Crystal record: Zr2PdN (P63/mmc)

This crystal was derived from Ti2PdN (P63/mmc; itself a constructed crystal) by replacing Ti by Zr.

Method
The geometry is from r2SCAN (our DFT code, 500 eV cutoff) under symmetry constraints. Values from PBEsol (our DFT code) follow a separate relaxation.

Computing times, on virtual CPUs of a shared AMD EPYC server
Method | k-points | One run
r2SCAN (our DFT code) | 15×15×3 | 49 s on 1 CPU
PBEsol (our DFT code) | 15×15×3 | 34 s on 1 CPU
MS2 (VASP) | 15×15×3 | not given
mBEEF (VASP) | 15×15×3 | not given
HISS (our DFT code) | 12×12×3 | 53 s on 8 CPUs
HSE06 (our DFT code) | 12×12×3 | 52 s on 8 CPUs
One run is the wall time to compute the 8-atom cell from scratch, at fixed geometry with those k-points, plus any analysis of its bands, orbitals and charges, which differs between methods.

The resistivity is only the part that phonons cause in a perfect, ordered crystal, by the Boltzmann equation with harmonic phonons and no thermal expansion. In tests, half of 74 compounds measured 1.1 to 2 times r2SCAN's value, or 1.2 to 2.1 times PBEsol's, in part from their defects. A quarter measured more, carbides often several times as much, and a few about a third less than was computed. With a mean free path under about 3 nm a real metal's resistivity begins to saturate. That is left out, and may be why PBEsol puts titanium's and vanadium's about 25% high. Vanadium's is 60% high in r2SCAN, which makes its coupling too strong. The mean over directions is the inverse of the mean conductivity, and is near a polycrystal's value.

Structure
{"space_group": "P63/mmc (No. 194)", "abc_angstrom": [3.238, 3.238, 13.86], "angles": [90, 90, 120], "sites": [["N", "2a", 0, 0, 0], ["Zr", "4f", 0.6667, 0.3333, 0.0933], ["Pd", "2c", 0.3333, 0.6667, 0.25]]}

Properties
Formation energy (eV/atom): r2SCAN gives −1.169, PBEsol gives −1.171
Volume per atom (Å³): r2SCAN gives 15.73, PBEsol gives 15.31
Resistivity from phonons at 300 K (mean over directions), in μΩ cm: r2SCAN gives 94.9, PBEsol gives 68.3
Bulk modulus (GPa): PBEsol gives 177

It has no band gap in r2SCAN. It has none in HISS or HSE06 either.

Stability
At 0 K, r2SCAN finds no imaginary vibration in a supercell of 400 atoms.